Relaxed structures from a DFT study of interstitial C at the coincidence interface of tetragonal MoSi2(110) with N-terminated TiN(111)

They can include metastable forms and reference structures, such as a clean host or a free molecule. Learned potentials proposed many of the starting structures, and made any amorphous part.

A slab (Mo26N36Si52Ti27), relaxed in r2SCAN with the first 30 atoms held:
141
Lattice="9.0347 0 0 4.4959 7.8367 0 0 0 35.65" pbc="T T F"
Ti 1.481 0.875 12.351
Ti 4.508 0.895 12.445
Ti 7.517 0.874 12.396
Ti 2.994 3.488 12.399
Ti 5.972 3.499 12.375
Ti 9.009 3.476 12.351
Ti 4.486 6.066 12.375
Ti 10.533 6.091 12.445
Ti 7.482 6.087 12.453
N 2.892 0.066 13.424
N 4.514 2.606 13.414
N 9.011 5.101 13.424
N 6.029 5.245 13.409
N 12.02 5.245 13.414
N 6.098 0.053 13.511
N 10.524 2.616 13.512
N 0.005 0.003 13.567
N 7.52 2.629 13.567
Mo 9.047 1.76 15.047
Si 2.433 0.372 15.161
Si 6.674 0.386 15.235
Si 2.192 3.023 15.203
Si 6.799 3.035 15.232
Si 9.047 4.551 15.161
Si 4.495 7.013 15.232
Mo 4.515 1.828 15.449
Mo 11.346 5.633 15.449
Mo 6.718 5.645 15.455
Si 4.536 4.381 15.595
Si 8.975 6.952 15.67
N 2.998 0.001 6.501
N 6.01 0.002 6.505
N 9.02 0.001 6.502
N 4.497 2.613 6.504
N 7.507 2.613 6.502
N 10.519 2.613 6.5
N 5.995 5.226 6.502
N 9.007 5.226 6.501
N 12.018 5.227 6.504
Ti 2.991 1.741 7.241
Ti 6 1.741 7.247
Ti 9.014 1.741 7.234
Ti 4.49 4.354 7.247
Ti 7.501 4.354 7.242
Ti 10.512 4.355 7.241
Ti 5.989 6.966 7.242
Ti 9 6.966 7.247
Ti 12.01 6.965 7.247
N 1.497 0.873 8.787
N 4.506 0.868 8.789
N 7.514 0.873 8.792
N 2.989 3.485 8.783
N 6.004 3.486 8.78
N 9.016 3.49 8.787
N 4.491 6.099 8.78
N 7.51 6.104 8.783
N 10.509 6.103 8.788
Ti 3.012 0.008 9.9
Ti 6.017 0.006 9.92
Ti 9.022 0 9.893
Ti 4.508 2.617 9.909
Ti 7.507 2.615 9.893
Ti 10.533 2.622 9.878
Ti 6.01 5.234 9.899
Ti 9.019 5.235 9.899
Ti 12.027 5.234 9.91
N 2.994 1.747 11.124
N 6.013 1.745 11.138
N 9.014 1.742 11.128
N 7.511 4.358 11.121
N 10.519 4.354 11.124
N 5.997 6.973 11.121
N 12.019 6.974 11.138
N 4.494 4.357 11.151
N 9.01 6.972 11.155
Si 10.124 2.384 17.497
Si 3.378 1.128 17.615
Si 7.934 1.116 17.557
Si 5.641 2.395 17.616
Mo 7.9 3.696 17.593
Si 10.174 4.995 17.613
Si 12.399 6.328 17.616
Mo 5.617 7.639 17.594
Mo 3.365 3.702 17.669
Si 5.655 5.029 17.667
Si 7.861 6.307 17.708
Mo 10.164 7.641 17.662
Si 2.239 0.444 19.873
Si 6.775 0.445 19.892
Mo 4.516 1.745 19.897
Mo 9.033 1.752 19.876
Si 2.255 3.059 19.875
Si 6.79 3.062 19.855
Si 4.481 4.35 19.885
Si 9.013 4.347 19.866
Mo 6.761 5.669 19.896
Mo 11.276 5.676 19.894
Si 4.517 6.993 19.857
Si 9.038 6.989 19.897
Si 7.922 1.107 22.135
Si 5.631 2.401 22.136
Si 10.149 2.394 22.139
Mo 3.38 3.71 22.148
Mo 7.892 3.714 22.143
Si 10.164 5.023 22.137
Si 12.402 6.321 22.13
Si 3.395 1.106 22.151
Si 5.645 5.022 22.156
Si 7.876 6.315 22.154
Mo 5.632 7.621 22.156
Mo 10.146 7.631 22.16
Si 2.249 0.438 24.436
Si 6.784 0.453 24.398
Mo 4.504 1.774 24.424
Mo 9.039 1.752 24.397
Si 2.247 3.059 24.425
Si 6.776 3.055 24.411
Si 9.002 4.342 24.375
Si 4.491 4.376 24.385
Mo 11.286 5.672 24.4
Si 4.509 6.983 24.432
Si 9.018 6.989 24.408
Mo 6.755 5.659 24.455
Si 10.072 5.147 26.485
Mo 3.338 3.703 26.639
Mo 7.954 3.694 26.627
Mo 5.608 7.59 26.638
Mo 10.176 7.65 26.565
Si 3.464 0.977 26.682
Si 7.897 1.097 26.679
Si 10.077 2.215 26.739
Si 5.603 2.369 26.704
Si 5.646 4.89 26.714
Si 12.414 6.36 26.723
Si 7.862 6.35 26.78
Mo 9.889 3.917 28.543
Mo 2.799 2.406 28.622
Si 10.607 6.29 28.624
Si 5.612 6.151 28.752
Si 7.646 4.99 28.899
Si 3.519 4.828 29.023

A slab (CMo26N36Si52Ti27, net moment 1.5 μB), relaxed in r2SCAN with the first 30 atoms held:
142
Lattice="9.0347 0 0 4.4959 7.8367 0 0 0 35.65" pbc="T T F"
Ti 1.481 0.875 12.351
Ti 4.508 0.895 12.445
Ti 7.517 0.874 12.396
Ti 2.994 3.488 12.399
Ti 5.972 3.499 12.375
Ti 9.009 3.476 12.351
Ti 4.486 6.066 12.375
Ti 10.533 6.091 12.445
Ti 7.482 6.087 12.453
N 2.892 0.066 13.424
N 4.514 2.606 13.414
N 9.011 5.101 13.424
N 6.029 5.245 13.409
N 12.02 5.245 13.414
N 6.098 0.053 13.511
N 10.524 2.616 13.512
N 0.005 0.003 13.567
N 7.52 2.629 13.567
Mo 9.047 1.76 15.047
Si 2.433 0.372 15.161
Si 6.674 0.386 15.235
Si 2.192 3.023 15.203
Si 6.799 3.035 15.232
Si 9.047 4.551 15.161
Si 4.495 7.013 15.232
Mo 4.515 1.828 15.449
Mo 11.346 5.633 15.449
Mo 6.718 5.645 15.455
Si 4.536 4.381 15.595
Si 8.975 6.952 15.67
N 2.998 0.001 6.501
N 6.01 0.002 6.505
N 9.02 0.001 6.502
N 4.497 2.613 6.504
N 7.507 2.613 6.502
N 10.519 2.613 6.5
N 5.995 5.226 6.502
N 9.007 5.226 6.501
N 12.018 5.227 6.504
Ti 2.991 1.741 7.241
Ti 6 1.741 7.247
Ti 9.014 1.741 7.234
Ti 4.49 4.354 7.247
Ti 7.501 4.354 7.242
Ti 10.512 4.355 7.242
Ti 5.989 6.966 7.242
Ti 9 6.966 7.247
Ti 12.01 6.965 7.247
N 1.497 0.873 8.787
N 4.506 0.868 8.789
N 7.514 0.873 8.792
N 2.989 3.485 8.782
N 6.004 3.486 8.78
N 9.016 3.49 8.787
N 4.491 6.099 8.78
N 7.51 6.103 8.783
N 10.509 6.103 8.789
Ti 3.012 0.008 9.9
Ti 6.017 0.006 9.921
Ti 9.022 0 9.893
Ti 4.508 2.617 9.909
Ti 7.507 2.615 9.893
Ti 10.534 2.622 9.878
Ti 6.01 5.234 9.899
Ti 9.019 5.235 9.9
Ti 12.027 5.234 9.909
N 2.994 1.748 11.124
N 6.013 1.745 11.138
N 9.014 1.741 11.129
N 7.511 4.358 11.121
N 10.519 4.354 11.124
N 5.997 6.973 11.121
N 12.019 6.974 11.138
N 4.494 4.357 11.15
N 9.01 6.972 11.154
Si 10.125 2.385 17.502
Si 3.378 1.129 17.615
Si 7.934 1.116 17.56
Si 5.643 2.396 17.616
Mo 7.901 3.699 17.587
Si 10.174 4.995 17.615
Si 12.399 6.328 17.617
Mo 5.618 7.638 17.588
Mo 3.364 3.702 17.665
Si 5.654 5.028 17.669
Si 7.862 6.307 17.709
Mo 10.166 7.642 17.657
Si 2.24 0.445 19.869
Si 6.777 0.446 19.895
Mo 4.518 1.746 19.885
Mo 9.035 1.754 19.867
Si 2.256 3.061 19.884
Si 6.792 3.064 19.856
Si 4.481 4.35 19.89
Si 9.015 4.348 19.872
Mo 6.759 5.669 19.891
Mo 11.276 5.676 19.887
Si 4.514 6.992 19.857
Si 9.039 6.989 19.897
Si 3.396 1.11 22.139
Si 7.927 1.112 22.144
Si 5.637 2.405 22.126
Mo 3.376 3.712 22.146
Mo 7.899 3.711 22.136
Si 10.166 5.02 22.148
Si 7.876 6.314 22.148
Si 12.398 6.315 22.136
Mo 5.626 7.628 22.136
Mo 10.15 7.631 22.143
Si 10.151 2.401 22.153
Si 5.638 5.018 22.162
Si 2.234 0.429 24.387
Si 6.787 0.453 24.394
Mo 4.518 1.765 24.373
Mo 9.043 1.759 24.413
Si 6.773 3.064 24.416
Si 8.993 4.35 24.415
Si 4.49 4.361 24.444
Mo 6.758 5.664 24.394
Mo 11.274 5.673 24.406
Si 4.506 6.975 24.409
Si 9.029 6.98 24.392
Si 2.253 3.065 24.491
Si 3.45 1.058 26.48
Mo 7.874 3.699 26.626
Si 10.138 5.044 26.588
Mo 5.639 7.585 26.597
Mo 10.144 7.649 26.582
Si 7.899 1.087 26.673
Si 5.62 2.406 26.665
Mo 3.393 3.733 26.712
Si 5.632 5.008 26.718
Si 7.9 6.334 26.705
Si 12.416 6.335 26.654
Si 10.039 2.254 26.916
Si 10.124 6.321 28.637
Mo 2.73 1.578 28.728
Mo 10.06 3.907 28.783
Si 7.792 4.985 28.782
Si 6.6 6.946 28.784
Si 3.636 4.109 29.225
C 2.338 2.978 29.973

A slab (CMo26N36Si52Ti27, net moment 1 μB), relaxed in r2SCAN with the first 30 atoms held:
142
Lattice="9.0347 0 0 4.4959 7.8367 0 0 0 35.65" pbc="T T F"
Ti 1.481 0.875 12.351
Ti 4.508 0.895 12.445
Ti 7.517 0.874 12.396
Ti 2.994 3.488 12.399
Ti 5.972 3.499 12.375
Ti 9.009 3.476 12.351
Ti 4.486 6.066 12.375
Ti 10.533 6.091 12.445
Ti 7.482 6.087 12.453
N 2.892 0.066 13.424
N 4.514 2.606 13.414
N 9.011 5.101 13.424
N 6.029 5.245 13.409
N 12.02 5.245 13.414
N 6.098 0.053 13.511
N 10.524 2.616 13.512
N 0.005 0.003 13.567
N 7.52 2.629 13.567
Mo 9.047 1.76 15.047
Si 2.433 0.372 15.161
Si 6.674 0.386 15.235
Si 2.192 3.023 15.203
Si 6.799 3.035 15.232
Si 9.047 4.551 15.161
Si 4.495 7.013 15.232
Mo 4.515 1.828 15.449
Mo 11.346 5.633 15.449
Mo 6.718 5.645 15.455
Si 4.536 4.381 15.595
Si 8.975 6.952 15.67
N 2.998 0.001 6.501
N 6.01 0.002 6.505
N 9.02 0.001 6.502
N 4.497 2.613 6.504
N 7.507 2.613 6.502
N 10.519 2.613 6.5
N 5.995 5.226 6.502
N 9.007 5.226 6.501
N 12.018 5.227 6.504
Ti 2.991 1.741 7.241
Ti 6 1.741 7.247
Ti 9.014 1.741 7.234
Ti 4.49 4.354 7.247
Ti 7.501 4.354 7.242
Ti 10.512 4.355 7.241
Ti 5.989 6.966 7.242
Ti 9 6.966 7.247
Ti 12.01 6.965 7.247
N 1.497 0.873 8.787
N 4.506 0.868 8.789
N 7.514 0.873 8.792
N 2.989 3.485 8.782
N 6.004 3.486 8.78
N 9.016 3.49 8.787
N 4.491 6.099 8.78
N 7.51 6.103 8.783
N 10.509 6.103 8.789
Ti 3.012 0.008 9.9
Ti 6.017 0.006 9.921
Ti 9.022 0 9.893
Ti 4.508 2.617 9.909
Ti 7.507 2.615 9.893
Ti 10.534 2.622 9.878
Ti 6.01 5.234 9.898
Ti 9.019 5.235 9.9
Ti 12.027 5.234 9.909
N 2.994 1.748 11.124
N 6.013 1.745 11.138
N 9.014 1.741 11.129
N 7.511 4.358 11.121
N 10.519 4.354 11.124
N 5.997 6.973 11.121
N 12.019 6.974 11.138
N 4.494 4.357 11.15
N 9.01 6.972 11.154
Si 10.125 2.385 17.501
Si 3.378 1.128 17.615
Si 7.934 1.116 17.56
Si 5.642 2.396 17.617
Mo 7.901 3.698 17.587
Si 10.174 4.994 17.615
Si 12.4 6.328 17.617
Mo 5.618 7.638 17.588
Mo 3.365 3.702 17.665
Si 5.654 5.028 17.669
Si 7.863 6.307 17.709
Mo 10.166 7.641 17.657
Si 2.24 0.444 19.869
Si 6.776 0.445 19.892
Mo 4.517 1.746 19.887
Mo 9.034 1.752 19.867
Si 2.257 3.06 19.884
Si 6.791 3.063 19.858
Si 4.482 4.348 19.888
Si 9.015 4.347 19.87
Mo 6.76 5.668 19.89
Mo 11.277 5.674 19.887
Si 4.516 6.991 19.86
Si 9.038 6.987 19.899
Si 3.396 1.106 22.143
Si 7.922 1.108 22.132
Si 5.634 2.401 22.137
Si 10.151 2.398 22.149
Mo 3.379 3.709 22.146
Mo 7.896 3.712 22.134
Si 10.166 5.019 22.142
Si 12.401 6.314 22.137
Mo 5.629 7.626 22.139
Mo 10.149 7.629 22.141
Si 5.64 5.018 22.158
Si 7.875 6.314 22.157
Si 2.249 0.438 24.424
Si 6.79 0.448 24.4
Mo 4.517 1.756 24.39
Mo 9.033 1.754 24.386
Si 6.779 3.067 24.409
Si 9.003 4.348 24.409
Si 4.499 4.358 24.447
Mo 6.763 5.665 24.411
Mo 11.283 5.66 24.396
Si 4.513 6.973 24.403
Si 9.041 6.98 24.395
Si 2.257 3.057 24.456
Si 3.527 1.053 26.635
Si 5.652 2.409 26.629
Mo 7.884 3.727 26.63
Si 10.133 5.054 26.6
Si 12.433 6.313 26.633
Mo 5.632 7.613 26.611
Mo 10.188 7.618 26.577
Si 7.91 1.096 26.688
Si 10.068 2.315 26.706
Mo 3.382 3.706 26.671
Si 7.885 6.348 26.66
Si 5.61 5.016 26.814
Mo 2.458 1.673 28.669
Si 10.258 6.384 28.73
Mo 10.075 3.851 28.759
Si 7.893 5.084 28.769
Si 6.561 6.967 28.807
Si 3.526 3.93 29.253
C 11.278 5.177 29.621

A slab (CMo26N36Si52Ti27, net moment 0.1 μB), relaxed in r2SCAN with the first 30 atoms held:
142
Lattice="9.0347 0 0 4.4959 7.8367 0 0 0 35.65" pbc="T T F"
Ti 1.481 0.875 12.351
Ti 4.508 0.895 12.445
Ti 7.517 0.874 12.396
Ti 2.994 3.488 12.399
Ti 5.972 3.499 12.375
Ti 9.009 3.476 12.351
Ti 4.486 6.066 12.375
Ti 10.533 6.091 12.445
Ti 7.482 6.087 12.453
N 2.892 0.066 13.424
N 4.514 2.606 13.414
N 9.011 5.101 13.424
N 6.029 5.245 13.409
N 12.02 5.245 13.414
N 6.098 0.053 13.511
N 10.524 2.616 13.512
N 0.005 0.003 13.567
N 7.52 2.629 13.567
Mo 9.047 1.76 15.047
Si 2.433 0.372 15.161
Si 6.674 0.386 15.235
Si 2.192 3.023 15.203
Si 6.799 3.035 15.232
Si 9.047 4.551 15.161
Si 4.495 7.013 15.232
Mo 4.515 1.828 15.449
Mo 11.346 5.633 15.449
Mo 6.718 5.645 15.455
Si 4.536 4.381 15.595
Si 8.975 6.952 15.67
N 2.998 0.002 6.501
N 6.01 0.002 6.505
N 9.02 0.001 6.502
N 4.497 2.613 6.504
N 7.507 2.613 6.502
N 10.519 2.613 6.5
N 5.995 5.226 6.502
N 9.007 5.226 6.501
N 12.018 5.227 6.504
Ti 2.991 1.741 7.242
Ti 6 1.741 7.247
Ti 9.014 1.741 7.234
Ti 4.49 4.354 7.247
Ti 7.501 4.354 7.242
Ti 10.512 4.355 7.242
Ti 5.989 6.966 7.242
Ti 9 6.966 7.247
Ti 12.01 6.965 7.247
N 1.497 0.873 8.787
N 4.506 0.868 8.789
N 7.514 0.873 8.792
N 2.989 3.485 8.783
N 6.004 3.486 8.78
N 9.016 3.491 8.787
N 4.491 6.099 8.78
N 7.511 6.104 8.783
N 10.509 6.103 8.789
Ti 3.012 0.008 9.9
Ti 6.017 0.006 9.92
Ti 9.022 0 9.893
Ti 4.508 2.617 9.91
Ti 7.507 2.615 9.893
Ti 10.534 2.622 9.878
Ti 6.01 5.234 9.899
Ti 9.019 5.235 9.899
Ti 12.027 5.234 9.91
N 2.994 1.747 11.124
N 6.013 1.745 11.139
N 9.014 1.742 11.129
N 7.511 4.358 11.121
N 10.519 4.354 11.124
N 5.997 6.973 11.121
N 12.019 6.974 11.139
N 4.494 4.357 11.151
N 9.01 6.972 11.155
Si 10.125 2.385 17.496
Si 3.379 1.129 17.614
Si 7.934 1.116 17.556
Si 5.641 2.396 17.615
Mo 7.9 3.698 17.593
Si 10.174 4.995 17.613
Si 12.4 6.328 17.615
Mo 5.618 7.639 17.593
Mo 3.365 3.703 17.668
Si 5.655 5.029 17.668
Si 7.862 6.307 17.709
Mo 10.165 7.641 17.661
Si 2.241 0.445 19.865
Si 6.773 0.444 19.889
Mo 4.517 1.745 19.894
Mo 9.033 1.752 19.871
Si 2.258 3.061 19.882
Si 6.788 3.063 19.857
Si 9.013 4.348 19.864
Si 4.484 4.35 19.883
Mo 6.76 5.67 19.897
Mo 11.276 5.677 19.892
Si 4.517 6.993 19.858
Si 9.037 6.989 19.9
Si 3.4 1.105 22.143
Si 7.914 1.106 22.118
Si 5.629 2.4 22.146
Si 10.146 2.396 22.14
Mo 3.384 3.711 22.146
Mo 7.893 3.711 22.136
Si 10.165 5.026 22.13
Si 12.399 6.316 22.136
Mo 5.629 7.63 22.145
Si 5.643 5.022 22.167
Si 7.872 6.317 22.162
Mo 10.145 7.632 22.161
Si 2.265 0.427 24.431
Si 6.775 0.443 24.424
Mo 4.509 1.763 24.434
Mo 9.024 1.762 24.378
Si 2.289 3.084 24.375
Si 6.761 3.061 24.395
Si 8.992 4.357 24.37
Mo 6.761 5.66 24.424
Mo 11.288 5.659 24.408
Si 4.515 6.987 24.377
Si 9.038 6.991 24.422
Si 4.495 4.365 24.471
Si 10.233 2.342 26.446
Si 10.033 5.107 26.536
Mo 7.899 3.723 26.598
Si 12.458 6.324 26.615
Mo 5.622 7.621 26.576
Mo 10.216 7.617 26.603
Si 3.549 1.031 26.743
Si 5.634 2.445 26.671
Si 7.893 1.069 26.817
Mo 3.313 3.745 26.768
Si 7.865 6.387 26.765
Si 5.634 5.036 26.862
C 9.214 1.435 28.131
Mo 9.699 3.652 28.532
Mo 2.153 1.547 28.637
Si 10.982 5.817 28.617
Si 7.637 4.965 28.83
Si 6.406 6.838 28.847
Si 3.105 3.792 29.309

A slab (CMo26N36Si52Ti27, net moment 1.6 μB), relaxed in r2SCAN with the first 30 atoms held:
142
Lattice="9.0347 0 0 4.4959 7.8367 0 0 0 35.65" pbc="T T F"
Ti 1.481 0.875 12.351
Ti 4.508 0.895 12.445
Ti 7.517 0.874 12.396
Ti 2.994 3.488 12.399
Ti 5.972 3.499 12.375
Ti 9.009 3.476 12.351
Ti 4.486 6.066 12.375
Ti 10.533 6.091 12.445
Ti 7.482 6.087 12.453
N 2.892 0.066 13.424
N 4.514 2.606 13.414
N 9.011 5.101 13.424
N 6.029 5.245 13.409
N 12.02 5.245 13.414
N 6.098 0.053 13.511
N 10.524 2.616 13.512
N 0.005 0.003 13.567
N 7.52 2.629 13.567
Mo 9.047 1.76 15.047
Si 2.433 0.372 15.161
Si 6.674 0.386 15.235
Si 2.192 3.023 15.203
Si 6.799 3.035 15.232
Si 9.047 4.551 15.161
Si 4.495 7.013 15.232
Mo 4.515 1.828 15.449
Mo 11.346 5.633 15.449
Mo 6.718 5.645 15.455
Si 4.536 4.381 15.595
Si 8.975 6.952 15.67
N 2.998 0.001 6.501
N 6.01 0.002 6.505
N 9.02 0.001 6.502
N 4.497 2.613 6.504
N 7.507 2.613 6.502
N 10.519 2.613 6.5
N 5.995 5.226 6.502
N 9.007 5.226 6.501
N 12.018 5.227 6.504
Ti 2.991 1.741 7.242
Ti 6 1.741 7.247
Ti 9.014 1.741 7.234
Ti 4.49 4.354 7.247
Ti 7.501 4.354 7.242
Ti 10.512 4.355 7.242
Ti 5.989 6.966 7.242
Ti 9 6.966 7.247
Ti 12.01 6.965 7.247
N 1.497 0.873 8.787
N 4.506 0.868 8.789
N 7.514 0.873 8.792
N 2.989 3.485 8.783
N 6.004 3.486 8.78
N 9.016 3.49 8.787
N 4.491 6.099 8.78
N 7.51 6.104 8.783
N 10.509 6.103 8.789
Ti 3.012 0.008 9.9
Ti 6.017 0.006 9.921
Ti 9.022 0 9.893
Ti 4.508 2.617 9.909
Ti 7.507 2.615 9.893
Ti 10.534 2.622 9.878
Ti 6.01 5.234 9.899
Ti 9.019 5.235 9.9
Ti 12.027 5.234 9.909
N 2.994 1.748 11.124
N 6.013 1.745 11.139
N 9.014 1.741 11.129
N 7.511 4.358 11.121
N 10.519 4.354 11.124
N 5.997 6.973 11.121
N 12.019 6.974 11.139
N 4.494 4.357 11.151
N 9.01 6.972 11.154
Si 10.125 2.385 17.501
Si 3.378 1.128 17.615
Si 7.934 1.116 17.561
Si 5.643 2.396 17.616
Mo 7.9 3.699 17.587
Si 10.173 4.994 17.615
Si 12.401 6.328 17.615
Mo 5.619 7.638 17.588
Mo 3.364 3.702 17.665
Si 5.654 5.028 17.669
Si 7.863 6.307 17.709
Mo 10.166 7.642 17.657
Si 2.241 0.445 19.868
Si 6.779 0.446 19.891
Mo 4.516 1.745 19.888
Mo 9.034 1.752 19.865
Si 2.254 3.058 19.883
Si 6.79 3.062 19.861
Si 4.482 4.348 19.886
Si 9.014 4.347 19.869
Mo 6.76 5.668 19.89
Mo 11.276 5.674 19.885
Si 4.515 6.992 19.861
Si 9.038 6.988 19.899
Si 3.393 1.106 22.139
Si 7.922 1.111 22.142
Si 5.635 2.4 22.144
Mo 3.378 3.712 22.143
Mo 7.902 3.7 22.136
Si 5.642 5.02 22.146
Si 10.163 5.017 22.13
Si 12.402 6.317 22.138
Mo 5.624 7.637 22.134
Mo 10.153 7.629 22.138
Si 10.147 2.394 22.161
Si 7.875 6.314 22.163
Si 6.784 0.454 24.406
Mo 9.026 1.749 24.447
Mo 4.505 1.762 24.38
Si 2.244 3.053 24.446
Si 6.774 3.098 24.422
Si 4.519 4.347 24.423
Si 8.996 4.356 24.414
Mo 6.785 5.681 24.357
Mo 11.282 5.664 24.382
Si 4.547 6.991 24.383
Si 9.023 6.982 24.369
Si 2.249 0.432 24.451
Si 3.663 6.081 26.432
Mo 10.147 7.653 26.515
Si 3.496 1.007 26.636
Si 5.631 2.454 26.574
Mo 3.37 3.678 26.635
Si 10.108 5.119 26.579
Si 7.878 6.345 26.63
Mo 7.902 3.748 26.67
Mo 5.64 7.57 26.665
Si 7.805 1.233 26.769
Si 10.099 2.349 26.757
Si 5.645 4.922 27.453
C 12.209 7.436 27.65
Si 11.061 6.305 28.577
Mo 2.53 1.774 28.709
Mo 10.282 3.961 28.74
Si 6.88 7.066 28.814
Si 7.956 4.99 28.859
Si 3.842 3.872 29.087

A slab (CMo26N36Si52Ti27, net moment 0.9 μB), relaxed in r2SCAN with the first 30 atoms held:
142
Lattice="9.0347 0 0 4.4959 7.8367 0 0 0 35.65" pbc="T T F"
Ti 1.481 0.875 12.351
Ti 4.508 0.895 12.445
Ti 7.517 0.874 12.396
Ti 2.994 3.488 12.399
Ti 5.972 3.499 12.375
Ti 9.009 3.476 12.351
Ti 4.486 6.066 12.375
Ti 10.533 6.091 12.445
Ti 7.482 6.087 12.453
N 2.892 0.066 13.424
N 4.514 2.606 13.414
N 9.011 5.101 13.424
N 6.029 5.245 13.409
N 12.02 5.245 13.414
N 6.098 0.053 13.511
N 10.524 2.616 13.512
N 0.005 0.003 13.567
N 7.52 2.629 13.567
Mo 9.047 1.76 15.047
Si 2.433 0.372 15.161
Si 6.674 0.386 15.235
Si 2.192 3.023 15.203
Si 6.799 3.035 15.232
Si 9.047 4.551 15.161
Si 4.495 7.013 15.232
Mo 4.515 1.828 15.449
Mo 11.346 5.633 15.449
Mo 6.718 5.645 15.455
Si 4.536 4.381 15.595
Si 8.975 6.952 15.67
C 9.016 1.742 6.074
N 9.02 0.364 6.383
N 7.823 2.432 6.383
N 10.21 2.434 6.38
N 2.989 0.01 6.459
N 6.023 0.01 6.463
N 4.499 2.588 6.482
N 6.02 5.24 6.481
N 9.009 5.214 6.459
N 11.998 5.24 6.482
Ti 2.989 1.713 7.24
Ti 7.527 4.366 7.245
Ti 10.488 4.367 7.24
Ti 6.012 6.982 7.245
Ti 6.004 1.714 7.251
Ti 4.491 4.354 7.258
Ti 9.002 6.968 7.266
Ti 11.988 6.982 7.251
Ti 9.018 1.744 8.032
N 4.506 0.867 8.7
N 2.969 3.473 8.699
N 6.03 3.472 8.695
N 4.491 6.129 8.695
N 7.511 6.104 8.695
N 10.508 6.103 8.7
N 1.543 0.847 8.806
N 7.467 0.846 8.811
N 9.017 3.543 8.806
Ti 2.995 0.015 9.885
Ti 6.028 0.012 9.905
Ti 4.508 2.639 9.9
Ti 3.011 5.223 9.9
Ti 5.991 5.223 9.892
Ti 9.017 5.217 9.885
Ti 1.566 2.661 9.992
Ti 7.439 2.651 10.002
Ti 4.48 7.76 10.002
N 3.021 1.733 11.138
N 4.493 4.356 11.143
N 7.51 4.385 11.133
N 10.52 4.384 11.138
N 6.02 6.958 11.133
N 5.989 1.73 11.154
N 9.012 1.741 11.171
N 9.011 6.973 11.158
N 11.994 6.96 11.154
Si 10.126 2.385 17.5
Si 3.378 1.128 17.614
Si 7.934 1.115 17.555
Si 5.642 2.395 17.616
Mo 7.9 3.698 17.589
Si 10.173 4.994 17.613
Si 12.4 6.328 17.616
Mo 5.618 7.638 17.589
Mo 3.365 3.702 17.668
Si 5.655 5.029 17.669
Si 7.864 6.308 17.709
Mo 10.165 7.641 17.66
Si 2.241 0.444 19.867
Si 6.775 0.444 19.89
Mo 4.518 1.744 19.889
Mo 9.034 1.752 19.867
Si 2.258 3.061 19.883
Si 6.789 3.063 19.857
Si 4.484 4.35 19.889
Si 9.014 4.348 19.867
Mo 6.759 5.669 19.893
Mo 11.276 5.676 19.888
Si 4.516 6.991 19.858
Si 9.036 6.987 19.9
Si 3.397 1.107 22.144
Si 7.916 1.105 22.12
Si 5.631 2.4 22.142
Si 10.152 2.397 22.14
Mo 3.382 3.711 22.145
Mo 7.893 3.711 22.131
Si 10.166 5.022 22.137
Si 12.399 6.314 22.135
Mo 5.63 7.626 22.137
Mo 10.145 7.629 22.149
Si 5.642 5.02 22.17
Si 7.873 6.314 22.164
Si 2.266 0.435 24.423
Si 6.776 0.444 24.413
Mo 4.508 1.767 24.402
Mo 9.027 1.758 24.364
Si 2.272 3.069 24.436
Si 6.764 3.066 24.402
Si 8.996 4.35 24.379
Mo 6.763 5.664 24.433
Mo 11.286 5.656 24.397
Si 4.518 6.98 24.378
Si 9.034 6.99 24.414
Si 4.496 4.361 24.472
Si 10.064 5.106 26.539
Si 10.14 2.29 26.555
Mo 7.92 3.696 26.61
Si 12.469 6.35 26.621
Mo 5.634 7.614 26.567
Mo 10.196 7.623 26.568
Si 3.545 1.061 26.707
Si 7.92 1.096 26.676
Si 5.644 2.409 26.656
Mo 3.338 3.749 26.739
Si 7.895 6.389 26.794
Si 5.642 5.013 26.901
Mo 9.809 3.691 28.551
Si 11.118 5.812 28.618
Mo 2.205 1.601 28.661
Si 7.639 4.932 28.84
Si 6.436 6.862 28.82
Si 3.273 3.78 29.265
